Relaxed structures: ZrC on InGaP2(110)

The contact is strained to fit the semiconductor's face, in one or more orientations, and the learned potential PET-MAD chose the terminations. DFT then relaxed each cell, with the semiconductor's middle held.

A periodic cell with two interfaces (C60Ga32In32P68Zr73), relaxed in r2SCAN:
265
Lattice="-8.0041 5.7136 0 -4.002 -11.4271 0 -0.1004 3.4834 42.0248" pbc="T T T"
In -6.003 -8.57 0
P -8.004 -7.021 0
P -4.002 -7.021 0
In -10.005 -2.857 0
In -6.003 -2.857 0
In -2.001 -2.857 0
P -8.004 -1.308 0
P -4.002 -1.308 0
In -6.003 2.857 0
P -8.004 4.406 0
Ga -8.004 -5.714 2.001
Ga -4.002 -5.714 2.001
P -10.005 -4.406 2.001
P -6.003 -4.406 2.001
P -2.001 -4.406 2.001
Ga -8.004 0 2.001
Ga -4.002 0 2.001
P -6.003 1.308 2.001
P -2.001 1.308 2.001
Ga -8.004 5.714 2.001
In -6.003 -8.57 4.002
P -8.004 -7.021 4.002
P -4.002 -7.021 4.002
In -10.005 -2.857 4.002
In -6.003 -2.857 4.002
In -2.001 -2.857 4.002
P -8.004 -1.308 4.002
P -4.002 -1.308 4.002
In -6.003 2.857 4.002
P -8.004 4.406 4.002
Ga -8.004 -5.714 6.003
Ga -4.002 -5.714 6.003
P -10.005 -4.406 6.003
P -6.003 -4.406 6.003
P -2.001 -4.406 6.003
Ga -8.004 0 6.003
Ga -4.002 0 6.003
P -6.003 1.308 6.003
P -2.001 1.308 6.003
Ga -8.004 5.714 6.003
P -8.009 -7.064 7.906
P -4.008 -7.12 7.935
P -3.988 -1.356 7.923
In -6.065 2.913 7.944
In -1.961 -2.859 7.984
P -8.035 4.506 8.009
In -6.026 -8.652 8.105
In -9.929 -2.876 8.123
In -6.039 -2.89 8.05
P -7.962 -1.258 8.147
Ga -3.959 0.122 9.761
Ga -4.037 -5.836 9.906
P -2.012 -4.586 9.876
P -5.881 1.411 9.939
Ga -8.159 -5.925 9.963
P -6.125 -4.631 9.993
Ga -8.04 5.888 10.018
P -9.964 -4.381 10.256
Ga -7.856 0.084 10.281
P -2.052 1.475 10.323
P -7.726 4.029 11.407
P -4.158 -1.423 11.508
In -5.14 3.358 11.466
In -2.046 -2.798 11.555
P -3.959 -7.415 11.716
In -5.982 -3.152 12.003
Zr -6.224 -8.377 12.781
In -10.262 -3.624 12.821
In -7.489 0.127 13.106
Ga -4.179 -0.627 13.639
P -4.048 -6.604 13.706
Ga -7.74 4.116 13.668
P -7.987 -6.252 13.82
P -7.752 -2.562 13.783
P -0.865 1.112 13.847
P -4.433 1.847 13.796
P -4.923 -4.645 13.872
P -1.893 -3.154 14.012
Zr -6.128 -6.303 15.712
Zr -8.793 -4.421 15.65
Zr -5.116 3.702 15.723
Zr -3.562 -8.261 15.758
Zr -3.121 -4.844 15.784
Zr -5.816 -2.974 15.754
Zr -8.46 -1.083 15.827
Zr -5.474 0.419 15.803
Zr -2.517 1.762 15.816
Zr -8.159 2.265 15.845
Zr -2.8 -1.55 15.899
Zr -7.839 5.655 15.927
C -6.92 -4.534 16.922
C -9.602 -2.646 16.914
C -4.25 -6.472 16.989
C -3.902 -3.121 16.997
C -6.615 -1.228 16.971
C -3.605 0.228 17.033
C -9.235 0.691 17.001
C -6.237 2.119 16.999
C -3.28 3.544 16.977
C -8.902 4.028 17.036
C -5.907 5.47 16.96
C -0.603 1.655 17.097
Zr -5.367 -8.032 18.443
Zr -8.021 -6.132 18.417
Zr -5.037 -4.721 18.437
Zr -7.703 -2.825 18.44
Zr -10.382 -0.915 18.445
Zr -10.694 -4.228 18.456
Zr -2.038 -3.292 18.492
Zr -4.709 -1.38 18.48
Zr -1.705 0.072 18.511
Zr -7.371 0.527 18.479
Zr -4.371 1.974 18.471
Zr -7.011 3.865 18.48
C -8.8 -4.382 19.742
C -5.809 -2.96 19.744
C -8.47 -1.062 19.748
C -6.143 -6.283 19.758
C -3.137 -4.869 19.753
C -11.469 -2.479 19.763
C -2.81 -1.536 19.78
C -5.473 0.371 19.76
C -2.476 1.809 19.78
C -8.133 2.278 19.762
C -5.134 3.719 19.76
C -7.797 5.616 19.779
Zr -4.249 -6.45 21.141
Zr -6.914 -4.551 21.139
Zr -9.582 -2.641 21.14
Zr -3.24 3.557 21.139
Zr -5.908 5.455 21.139
Zr -3.918 -3.124 21.153
Zr -6.589 -1.22 21.152
Zr -3.584 0.216 21.159
Zr -9.256 0.683 21.154
Zr -0.574 1.651 21.153
Zr -6.247 2.121 21.158
Zr -8.915 4.024 21.155
C -5.35 -8.031 22.502
C -8.02 -6.122 22.501
C -5.023 -4.699 22.497
C -10.688 -4.223 22.504
C -2.019 -3.279 22.497
C -7.689 -2.798 22.494
C -4.69 -1.372 22.495
C -10.356 -0.893 22.499
C -1.685 0.062 22.503
C -7.357 0.534 22.497
C -4.357 1.966 22.498
C -7.019 3.866 22.505
Zr -6.124 -6.282 23.845
Zr -8.797 -4.375 23.837
Zr -5.797 -2.958 23.843
Zr -11.463 -2.468 23.847
Zr -2.79 -1.531 23.843
Zr -5.464 0.377 23.845
Zr -2.455 1.813 23.84
Zr -8.133 2.277 23.848
Zr -5.122 3.717 23.834
Zr -7.789 5.619 23.837
Zr -3.126 -4.864 23.854
Zr -8.471 -1.045 23.854
C -4.231 -6.44 25.245
C -6.907 -4.534 25.236
C -3.901 -3.112 25.237
C -9.577 -2.628 25.247
C -6.58 -1.206 25.234
C -3.57 0.218 25.219
C -9.238 0.693 25.246
C -0.568 1.653 25.237
C -6.238 2.114 25.242
C -3.238 3.558 25.231
C -8.905 4.022 25.232
C -5.907 5.457 25.238
Zr -5.319 -8.016 26.543
Zr -8.009 -6.113 26.508
Zr -4.997 -4.695 26.545
Zr -10.684 -4.204 26.538
Zr -2.008 -3.287 26.542
Zr -7.695 -2.774 26.523
Zr -4.672 -1.365 26.508
Zr -1.658 0.068 26.512
Zr -4.34 1.974 26.504
Zr -6.998 3.871 26.513
Zr -10.358 -0.874 26.594
Zr -7.358 0.536 26.555
C -6.121 -6.266 27.997
C -3.11 -4.851 28.046
C -8.82 -4.347 28
C -5.811 -2.957 27.981
C -11.467 -2.482 28.042
C -2.784 -1.499 27.964
C -5.443 0.354 28.006
C -2.44 1.809 27.974
C -8.117 2.256 28.022
C -5.148 3.665 27.984
C -7.762 5.615 27.982
C -8.468 -1.021 28.062
Zr -6.907 -4.497 29.134
Zr -3.533 0.212 29.12
Zr -3.217 3.543 29.112
Zr -8.851 4.004 29.135
Zr -3.923 -3.09 29.218
Zr -6.544 -1.21 29.186
Zr -0.534 1.667 29.245
Zr -5.903 5.449 29.172
Zr -4.27 -6.429 29.316
Zr -9.592 -2.649 29.254
Zr -9.269 0.727 29.313
Zr -6.226 2.13 29.251
P -5.233 -4.701 31.065
P -2.1 -2.975 31.077
P -1.67 3.237 31.085
P -6.46 7.055 31.143
P -4.618 -0.972 31.161
P -6.724 3.957 31.19
P -6.721 0.094 31.445
P -10.165 -0.769 31.511
Ga -4.492 2.411 31.531
In -1.486 -0.271 31.563
In -7.578 -6.165 31.664
Ga -8.067 -2.286 31.659
Ga -8.019 2.167 31.842
Ga -11.638 -2.536 32.09
Ga -4.171 -2.953 32.214
P -8.035 -3.277 33.912
In -10.123 0.421 33.906
P -4.105 2.149 33.906
In -5.955 6.413 33.895
In -6.303 -5.184 33.952
In -6.083 0.593 34.042
In -2.055 0.628 34.026
P -8.161 1.997 34.159
P -8.013 7.884 34.176
P -4.157 -3.804 34.3
Ga -4.102 -7.944 36.022
P -6.103 -6.636 36.022
Ga -8.105 -2.23 36.022
Ga -4.102 -2.23 36.022
P -10.106 -0.922 36.022
P -6.103 -0.922 36.022
P -2.101 -0.922 36.022
Ga -8.105 3.483 36.022
Ga -4.102 3.483 36.022
P -6.103 4.791 36.022
In -6.103 -5.087 38.023
P -8.105 -3.538 38.023
P -4.102 -3.538 38.023
In -10.106 0.627 38.023
In -6.103 0.627 38.023
In -2.101 0.627 38.023
P -8.105 2.176 38.023
P -4.102 2.176 38.023
In -6.103 6.34 38.023
P -8.105 7.889 38.023
Ga -4.102 -7.944 40.024
P -6.103 -6.636 40.024
Ga -8.105 -2.23 40.024
Ga -4.102 -2.23 40.024
P -10.106 -0.922 40.024
P -6.103 -0.922 40.024
P -2.101 -0.922 40.024
Ga -8.105 3.483 40.024
Ga -4.102 3.483 40.024
P -6.103 4.791 40.024

A periodic cell with two interfaces (C20Ga12In13P27Zr25), relaxed in r2SCAN:
97
Lattice="0 5.7136 0 -8.0041 0 0 -2.596 1.6873 39.6935" pbc="T T T"
In -6.003 2.857 0
In -2.001 2.857 0
P -4.002 4.406 0
P 0 4.406 0
P -6.003 1.308 2.001
P -2.001 1.308 2.001
Ga -8.004 5.714 2.001
Ga -4.002 5.714 2.001
In -6.003 2.857 4.002
In -2.001 2.857 4.002
P -8.004 4.406 4.002
P -4.002 4.406 4.002
P -6.003 1.308 6.003
P -2.001 1.308 6.003
Ga -8.004 5.714 6.003
Ga -4.002 5.714 6.003
P -4.008 4.314 7.873
In -1.936 2.903 7.955
In -6.034 2.803 8.078
P -7.977 4.463 8.107
Ga -3.975 5.572 9.819
P -2.082 1.357 9.948
P -5.918 1.231 10.097
Ga -8.039 5.805 10.156
P -2.163 2.554 11.787
P -3.614 4.348 11.804
In -5.131 2.027 12.424
P -8.049 5.334 12.67
Zr -2.587 6.285 13.645
Zr -8.054 2.693 13.669
C -1.275 4.521 13.749
Zr -5.461 4.705 13.708
C -1.313 1.716 15.212
C -3.993 5.533 15.224
C -6.647 3.627 15.273
Zr -5.304 1.751 15.438
Zr -2.595 3.654 15.382
Zr -7.995 5.511 15.45
C -6.624 0.792 16.992
Zr -2.649 0.789 17.029
Zr -7.961 2.665 17.037
C -3.985 2.667 16.967
Zr -5.306 4.592 17.014
C -1.32 4.575 16.967
Zr -5.31 1.727 18.705
C -1.306 1.728 18.667
C -6.648 3.628 18.669
Zr -2.643 3.63 18.691
Zr -7.976 5.538 18.697
C -3.973 5.534 18.656
Zr -7.976 2.679 20.341
C -3.979 2.684 20.349
Zr -5.305 4.57 20.342
Zr -2.653 6.494 20.328
C -9.298 4.579 20.358
C -6.654 6.49 20.364
Zr -5.305 1.697 22.009
Zr -2.66 3.657 21.995
Zr -7.977 5.53 21.979
C -3.972 5.543 22.008
C -9.318 1.71 22.058
C -6.636 3.635 22.075
Zr -2.63 6.529 23.549
Zr -5.361 4.528 23.633
Zr -7.96 2.677 23.689
C -3.978 2.691 23.757
C -9.314 4.594 23.751
C -6.599 6.482 23.843
Zr -2.678 3.794 25.247
Zr -5.306 1.749 25.344
Zr -7.908 5.444 25.321
C -6.621 3.531 25.467
P -9.648 1.613 25.835
Zr -7.872 2.8 27.162
In -4.802 4.484 27.157
P -6.643 6.266 27.64
In -1.884 5.307 27.903
P -4.586 2.995 29.506
Ga -2.549 1.553 29.652
P -8.643 3.081 29.67
Ga -6.571 1.735 29.808
In -4.571 4.469 31.6
In -8.621 4.586 31.712
P -6.574 6.06 31.711
P -2.631 6.101 31.738
Ga -6.598 1.687 33.69
Ga -2.596 1.687 33.69
P -8.599 2.995 33.69
P -4.597 2.995 33.69
In -8.599 4.544 35.691
In -4.597 4.544 35.691
P -6.598 6.093 35.691
P -2.596 6.093 35.691
Ga -6.598 1.687 37.692
Ga -2.596 1.687 37.692
P -8.599 2.995 37.692
P -4.597 2.995 37.692

A periodic cell with two interfaces (C40Ga28In27P55Zr53), relaxed in r2SCAN:
203
Lattice="0 5.7136 0 -16.0081 0 0 -0.929 0.7951 40.5553" pbc="T T T"
In -14.007 2.857 0
In -10.005 2.857 0
In -6.003 2.857 0
In -2.001 2.857 0
P -12.006 4.406 0
P -8.004 4.406 0
P -4.002 4.406 0
P 0 4.406 0
P -14.007 1.308 2.001
P -10.005 1.308 2.001
P -6.003 1.308 2.001
P -2.001 1.308 2.001
Ga -16.008 5.714 2.001
Ga -12.006 5.714 2.001
Ga -8.004 5.714 2.001
Ga -4.002 5.714 2.001
In -14.007 2.857 4.002
In -10.005 2.857 4.002
In -6.003 2.857 4.002
In -2.001 2.857 4.002
P -16.008 4.406 4.002
P -12.006 4.406 4.002
P -8.004 4.406 4.002
P -4.002 4.406 4.002
P -14.007 1.308 6.003
P -10.005 1.308 6.003
P -6.003 1.308 6.003
P -2.001 1.308 6.003
Ga -16.008 5.714 6.003
Ga -12.006 5.714 6.003
Ga -8.004 5.714 6.003
Ga -4.002 5.714 6.003
In -5.903 3.187 7.787
P -12.028 4.299 7.905
P -8.075 4.499 8.044
P -3.849 4.549 8.043
In -2.052 2.745 8.105
In -10.008 2.753 8.067
P -15.98 4.329 8.052
In -13.995 2.669 8.154
Ga -5.97 0.891 8.982
Ga -7.726 2.451 9.959
Ga -11.934 5.167 10.066
Ga -15.931 5.17 10.283
Zr -7.766 5.266 10.626
Zr -4.295 5.347 10.592
In -13.261 1.835 10.776
In -2.488 1.966 10.822
In -10.165 1.511 10.912
P -5.958 3.649 11.441
P -10.195 4.229 11.428
P -13.933 4.44 11.448
P -15.894 1.581 11.532
P -1.868 4.442 11.485
P -5.997 1.302 11.557
Zr -7.685 2.623 13.438
Zr -12.52 5.525 13.447
Zr -14.172 2.636 13.488
Zr -4.558 2.604 13.49
Zr -1.317 2.635 13.532
Zr -15.731 5.49 13.46
Zr -10.938 2.672 13.568
Zr -6.13 5.447 13.567
Zr -9.327 5.509 13.583
Zr -2.928 5.504 13.606
C -14.126 0.717 14.703
C -1.327 0.724 14.748
C -10.926 0.755 14.734
C -7.724 0.751 14.742
C -15.737 3.585 14.707
C -12.534 3.636 14.702
C -9.337 3.594 14.734
C -2.945 3.606 14.742
C -4.541 0.741 14.769
C -6.141 3.533 14.776
Zr -15.723 1.678 16.205
Zr -12.542 1.69 16.208
Zr -9.329 1.695 16.229
Zr -6.137 1.685 16.22
Zr -2.928 1.69 16.228
Zr -10.94 4.548 16.227
Zr -7.729 4.529 16.225
Zr -4.537 4.524 16.227
Zr -1.322 4.54 16.217
Zr -14.134 4.552 16.183
C -10.936 2.649 17.536
C -7.741 2.646 17.538
C -4.529 2.642 17.538
C -1.318 2.647 17.529
C -14.13 2.654 17.519
C -15.727 5.513 17.521
C -12.533 5.515 17.525
C -9.339 5.508 17.541
C -6.137 5.503 17.541
C -2.925 5.503 17.538
Zr -14.13 0.745 18.917
Zr -10.938 0.748 18.924
Zr -7.736 0.74 18.928
Zr -4.53 0.744 18.912
Zr -1.325 0.749 18.908
Zr -15.724 3.609 18.913
Zr -12.533 3.61 18.925
Zr -9.338 3.608 18.935
Zr -6.137 3.602 18.93
Zr -2.924 3.61 18.914
C -15.725 1.715 20.3
C -12.53 1.711 20.321
C -9.338 1.708 20.326
C -6.136 1.71 20.307
C -2.926 1.713 20.291
C -14.128 4.562 20.3
C -10.934 4.556 20.32
C -7.739 4.555 20.309
C -4.532 4.562 20.293
C -1.322 4.567 20.285
Zr -14.133 2.67 21.613
Zr -10.934 2.662 21.639
Zr -7.735 2.665 21.619
Zr -4.527 2.671 21.598
Zr -1.325 2.674 21.596
Zr -15.732 5.529 21.621
Zr -6.13 5.526 21.626
Zr -2.927 5.539 21.611
Zr -12.527 5.53 21.65
Zr -9.341 5.527 21.653
C -14.131 0.721 23.104
C -10.934 0.746 23.128
C -7.733 0.714 23.112
C -4.523 0.764 23.054
C -1.332 0.767 23.052
C -2.927 3.636 23.086
C -15.741 3.652 23.098
C -6.124 3.651 23.105
C -12.539 3.641 23.153
C -9.325 3.638 23.152
Zr -15.767 1.748 24.258
Zr -6.098 1.745 24.26
Zr -12.546 1.754 24.323
Zr -9.322 1.751 24.324
Zr -2.926 1.785 24.264
Zr -14.152 4.565 24.335
Zr -7.713 4.559 24.339
Zr -4.512 4.591 24.31
Zr -1.344 4.595 24.308
Zr -10.931 4.566 24.391
P -4.654 2.672 26.192
P -1.195 2.686 26.187
P -10.933 2.46 26.31
P -14.234 2.197 26.407
P -7.632 2.191 26.409
Ga -15.803 5.933 26.585
Ga -12.636 5.997 26.634
Ga -9.253 6.012 26.639
Ga -6.026 5.961 26.591
In -2.903 0.53 26.995
Zr -2.924 3.448 27.846
In -14.805 3.54 28.548
In -7.047 3.545 28.542
In -10.929 3.512 28.629
P -5.025 5.141 28.584
P -0.817 5.138 28.588
P -12.845 5.141 28.768
P -9.012 5.142 28.764
P -2.924 2.184 30.274
Ga -4.897 0.807 30.528
Ga -0.953 0.804 30.529
P -10.929 2.037 30.644
P -14.921 2.057 30.577
P -6.938 2.06 30.572
Ga -12.929 0.775 30.692
Ga -8.929 0.775 30.69
In -2.927 3.578 32.437
In -14.985 3.657 32.546
In -6.878 3.657 32.545
P -4.887 5.212 32.537
P -0.968 5.211 32.539
In -10.931 3.66 32.577
P -12.951 5.158 32.622
P -8.911 5.159 32.621
Ga -12.935 0.795 34.552
Ga -8.933 0.795 34.552
Ga -4.931 0.795 34.552
Ga -0.929 0.795 34.552
P -14.936 2.103 34.552
P -10.934 2.103 34.552
P -6.932 2.103 34.552
P -2.93 2.103 34.552
In -14.936 3.652 36.553
In -10.934 3.652 36.553
In -6.932 3.652 36.553
In -2.93 3.652 36.553
P -12.935 5.201 36.553
P -8.933 5.201 36.553
P -4.931 5.201 36.553
P -0.929 5.201 36.553
Ga -12.935 0.795 38.554
Ga -8.933 0.795 38.554
Ga -4.931 0.795 38.554
Ga -0.929 0.795 38.554
P -14.936 2.103 38.554
P -10.934 2.103 38.554
P -6.932 2.103 38.554
P -2.93 2.103 38.554

A periodic cell with two interfaces (C30Ga23In21P45Zr36), relaxed in r2SCAN:
155
Lattice="4.002 5.7136 0 -8.0041 5.7136 0 0.5847 0.0834 42.7336" pbc="T T T"
In -2.001 2.857 0
In 2.001 2.857 0
P -4.002 4.406 0
P 0 4.406 0
In -2.001 8.57 0
P -4.002 10.119 0
Ga -4.002 5.714 2.001
Ga 0 5.714 2.001
Ga 4.002 5.714 2.001
P -6.003 7.021 2.001
P -2.001 7.021 2.001
P 2.001 7.021 2.001
In -2.001 2.857 4.002
In 2.001 2.857 4.002
P -4.002 4.406 4.002
P 0 4.406 4.002
In -2.001 8.57 4.002
P -4.002 10.119 4.002
Ga -4.002 5.714 6.003
Ga 0 5.714 6.003
Ga 4.002 5.714 6.003
P -6.003 7.021 6.003
P -2.001 7.021 6.003
P 2.001 7.021 6.003
In 2.015 2.859 8.013
P -3.999 4.394 7.973
P -0.003 4.359 7.955
In -2.016 8.607 7.965
P -4.009 10.159 8.037
In -2.009 2.799 8.075
P -2 6.939 9.845
Ga -0.015 5.629 9.935
Ga -4.09 5.771 9.905
Ga 4.076 5.677 10.114
P 1.991 6.951 10.135
P -6.029 7.138 10.076
P -4.089 4.593 11.927
In -1.828 8.314 11.928
P 0.002 4.399 12.007
In -2.112 2.952 12.053
P -3.783 10.007 12.113
In -5.922 8.391 12.424
Ga -5.907 5.437 13.28
Ga -0.964 6.12 13.316
P -2.918 2.941 14.633
P -0.374 1.131 14.746
P -3.656 7.745 14.791
C -5.66 4.894 15.294
C -0.976 5.836 15.308
Zr -0.518 3.626 15.403
C 1.68 3.963 15.399
Zr -3.352 5.338 15.37
Zr 1.28 6.16 15.44
Zr -6.016 7.326 15.4
Zr -1.305 8.258 15.363
Zr -4.02 10.154 15.36
C -0.663 3.471 17.607
C -3.33 5.379 17.592
C 1.349 6.344 17.621
C -5.996 7.285 17.65
C -1.311 8.238 17.6
C -3.983 10.14 17.604
Zr -0.326 1.105 17.733
Zr -2.981 2.991 17.739
Zr 1.698 3.931 17.724
Zr -5.664 4.914 17.65
Zr -1.01 5.869 17.696
Zr -3.654 7.769 17.714
C -0.32 1.095 19.973
C -2.989 3.004 19.965
Zr -0.647 3.486 20.018
C 1.678 3.959 20.006
C -5.653 4.906 19.986
Zr -3.328 5.377 19.996
C -0.991 5.857 19.984
Zr 1.339 6.321 20.007
Zr -5.983 7.272 20
C -3.656 7.756 19.969
Zr -1.327 8.24 19.995
Zr -3.979 10.145 20.005
Zr -0.327 1.091 22.304
Zr -2.996 2.987 22.315
C -0.655 3.473 22.349
Zr 1.688 3.967 22.317
Zr -5.66 4.886 22.305
Zr -0.977 5.862 22.309
C 1.352 6.335 22.335
Zr -3.642 7.776 22.305
C -1.322 8.238 22.333
C -3.99 10.143 22.328
C -3.323 5.379 22.361
C -5.989 7.288 22.364
Zr -0.658 3.482 24.606
Zr -3.326 5.387 24.563
Zr 1.362 6.346 24.617
Zr -5.98 7.275 24.55
Zr -1.335 8.212 24.623
Zr -3.976 10.157 24.609
C -0.305 1.105 24.7
C -2.991 3.01 24.743
C 1.692 3.945 24.749
C -5.644 4.911 24.737
C -0.993 5.857 24.687
C -3.671 7.755 24.691
Zr -0.363 1.02 26.892
Zr 1.78 4.073 26.948
Zr -5.727 4.799 26.949
Zr -0.849 5.946 26.895
Zr -3.63 7.921 26.913
Zr -3.081 2.861 26.978
C 1.353 6.345 27.012
C -3.925 10.126 27.038
C -1.379 8.227 27.055
P -0.679 3.506 27.475
P -5.9 7.274 28.121
Ga -3.394 5.422 28.525
P -1.798 7.475 28.723
Ga -4.021 10.851 29.03
Ga 1.645 6.31 29.132
In -1.562 2.879 30.457
P 0.589 4.56 30.596
In -5.658 8.392 30.585
P -3.395 4.641 30.784
In -1.323 8.747 30.884
P -3.542 9.896 31.024
P -1.41 1.444 32.666
Ga 0.653 5.74 32.703
P -5.484 7.015 32.711
Ga -7.512 5.755 32.82
Ga -3.392 5.85 32.799
P -1.342 7.08 32.759
In -1.408 2.935 34.71
P -3.403 4.501 34.75
P 0.596 4.488 34.728
In -5.448 8.615 34.697
In -1.396 8.658 34.738
P -3.441 10.157 34.778
Ga -7.419 5.797 36.731
Ga -3.417 5.797 36.731
Ga 0.585 5.797 36.731
P -5.418 7.105 36.731
P -1.416 7.105 36.731
P 2.586 7.105 36.731
In -1.416 2.94 38.732
P -3.417 4.489 38.732
P 0.585 4.489 38.732
In -5.418 8.654 38.732
In -1.416 8.654 38.732
P -3.417 10.203 38.732
Ga -7.419 5.797 40.733
Ga -3.417 5.797 40.733
Ga 0.585 5.797 40.733
P -5.418 7.105 40.733
P -1.416 7.105 40.733
P 2.586 7.105 40.733
